Relaxed crystal structures

Sc3Se4 (Pm-3m), relaxed in r2SCAN:
{"group": "Pm-3m", "cell": {"a": 5.401}, "sites": [["Sc", "3c", 0, 0.5, 0.5], ["Se", "3d", 0.5, 0, 0], ["Se", "1b", 0.5, 0.5, 0.5]]}

Sc3Se4 (I4/mmm), relaxed in r2SCAN:
{"group": "I4/mmm", "cell": {"a": 5.429, "c": 10.704}, "sites": [["Sc", "2b", 0, 0, 0.5], ["Sc", "4d", 0, 0.5, 0.25], ["Se", "4c", 0, 0.5, 0], ["Se", "4e", 0, 0, 0.2475]]}

Ni3Se4 (C2/m), relaxed in r2SCAN:
{"group": "I2/m", "cell": {"a": 6.22, "b": 3.638, "c": 10.509, "beta": 91.28}, "sites": [["Ni", "2a", 0, 0, 0], ["Ni", "4i", 0.9866, 0, 0.2598], ["Se", "4i", 0.3412, 0, 0.3663], ["Se", "4i", 0.3367, 0, 0.8782]]}

Sc3Se4 (C2/m), relaxed in r2SCAN:
{"group": "C2/m", "cell": {"a": 12.784, "b": 3.842, "c": 6.662, "beta": 101.11}, "sites": [["Sc", "2a", 0, 0, 0], ["Sc", "4i", 0.2483, 0, 0.7438], ["Se", "4i", 0.1271, 0, 0.3695], ["Se", "4i", 0.3759, 0, 0.1259]]}

Hf3Se4 (P63/m), relaxed in r2SCAN:
{"group": "P6_3/m", "cell": {"a": 10.305, "c": 3.704}, "sites": [["Hf", "6h", 0.4882, 0.1289, 0.25], ["Se", "2c", "1/3", "2/3", 0.25], ["Se", "6h", 0.3494, 0.2978, 0.25]]}

Sc3Se4 (R-3m), relaxed in r2SCAN:
{"group": "R-3m", "cell": {"a": 3.858, "c": 38.513}, "sites": [["Sc", "3a", 0, 0, 0], ["Sc", "6c", 0, 0, 0.421], ["Se", "6c", 0, 0, 0.1227], ["Se", "6c", 0, 0, 0.2918]]}
